Relaxed structures from a DFT study of Sb substituting for Si at the coincidence interface of C54 TiSi2(001) with Ru(0001)

They can include metastable forms and reference structures, such as a clean host or a free molecule. Learned potentials proposed many of the starting structures, and made any amorphous part.

A slab (Ru48SbSi55Ti28), relaxed in r2SCAN with the first 24 atoms held:
132
Lattice="9.5153 0 0 4.7153 8.2648 0 0 0 34.15" pbc="T T F"
Ru 4.803 2.753 12.722
Ru 9.56 2.753 12.722
Ru 7.16 6.886 12.722
Ru 11.917 6.886 12.722
Ru 0.071 0.02 12.765
Ru 4.828 0.02 12.765
Ru 2.451 1.391 12.802
Ru 7.209 1.391 12.802
Ru 2.429 4.152 12.765
Ru 7.186 4.152 12.765
Ru 4.808 5.523 12.802
Ru 9.566 5.523 12.802
Si 1.7 2.829 14.694
Si 6.458 2.829 14.694
Si 4.114 4.127 14.698
Si 8.872 4.127 14.698
Si 4.057 6.962 14.694
Si 8.815 6.962 14.694
Si 6.471 8.259 14.698
Si 11.229 8.259 14.698
Ti 4.128 1.396 14.869
Ti 8.885 1.396 14.869
Ti 6.485 5.529 14.869
Ti 11.243 5.529 14.869
Ru 1.663 0.003 6.504
Ru 6.421 0.003 6.504
Ru 4.032 1.383 6.506
Ru 8.79 1.383 6.506
Ru 1.649 2.764 6.504
Ru 6.407 2.764 6.504
Ru 4.021 4.136 6.504
Ru 8.778 4.136 6.504
Ru 6.39 5.515 6.506
Ru 11.147 5.515 6.506
Ru 4.007 6.897 6.504
Ru 8.765 6.897 6.504
Ru 0.073 0.011 8.525
Ru 4.831 0.011 8.525
Ru 2.445 1.387 8.525
Ru 7.203 1.387 8.524
Ru 4.816 2.761 8.523
Ru 9.574 2.761 8.523
Ru 2.431 4.144 8.525
Ru 7.188 4.143 8.525
Ru 4.803 5.519 8.525
Ru 9.561 5.519 8.524
Ru 7.174 6.894 8.523
Ru 11.931 6.894 8.523
Ru 1.663 0.004 10.62
Ru 6.421 0.004 10.62
Ru 4.026 1.385 10.639
Ru 8.784 1.385 10.639
Ru 1.639 2.765 10.62
Ru 6.396 2.765 10.62
Ru 4.021 4.136 10.62
Ru 8.779 4.136 10.619
Ru 6.384 5.517 10.639
Ru 11.142 5.517 10.639
Ru 3.996 6.897 10.62
Ru 8.754 6.897 10.62
Si 0.665 0.798 16.947
Si 5.423 0.798 16.947
Ti 5.359 3.551 16.913
Ti 10.117 3.551 16.919
Si 3.023 4.929 16.946
Si 7.781 4.932 16.948
Ti 7.717 7.682 16.918
Ti 12.474 7.682 16.915
Si 2.936 2.164 16.959
Si 7.693 2.167 16.955
Si 5.293 6.296 16.957
Si 10.051 6.296 16.959
Si 3.046 0.81 19.084
Si 7.798 0.811 19.07
Si 5.333 2.153 19.068
Si 10.096 2.152 19.076
Ti 2.991 3.547 19.087
Ti 7.75 3.544 19.085
Si 5.407 4.941 19.074
Si 10.162 4.944 19.084
Si 7.692 6.283 19.079
Si 12.451 6.286 19.069
Ti 5.351 7.678 19.083
Ti 10.105 7.679 19.085
Si 4.162 0.087 21.215
Si 8.924 0.108 21.19
Ti 1.808 1.474 21.22
Ti 6.564 1.48 21.201
Si 4.213 2.869 21.212
Si 8.971 2.863 21.213
Si 6.52 4.21 21.209
Si 11.28 4.214 21.216
Ti 4.167 5.605 21.201
Ti 8.922 5.61 21.221
Si 6.569 7.006 21.22
Si 11.329 7.004 21.206
Si 6.519 0.085 23.319
Ti 4.185 1.487 23.339
Ti 8.951 1.468 23.347
Si 1.829 2.885 23.349
Si 6.601 2.873 23.348
Si 4.125 4.197 23.34
Si 8.925 4.184 23.334
Ti 6.569 5.588 23.328
Ti 11.303 5.622 23.337
Si 4.152 7.05 23.267
Si 1.79 0.067 23.373
Si 8.932 7.025 23.355
Ti 12.445 7.682 25.446
Si 5.418 0.827 25.465
Si 0.671 0.871 25.533
Si 7.71 2.094 25.496
Si 2.962 2.179 25.486
Ti 5.364 3.487 25.498
Ti 10.124 3.535 25.53
Si 2.901 4.921 25.487
Si 7.852 4.862 25.488
Si 10.068 6.291 25.468
Sb 5.319 6.224 25.619
Ti 7.758 7.706 25.57
Si 3.01 1.057 27.65
Ti 7.858 3.442 27.639
Ti 3.017 3.657 27.626
Si 10.151 5.097 27.62
Ti 9.972 7.713 27.587
Si 7.737 0.703 27.667
Si 10.184 2.048 27.682
Si 5.397 2.078 27.664
Si 7.701 6.052 27.659
Ti 5.394 7.743 27.748
Si 12.345 6.52 27.779
Si 5.512 4.448 27.959
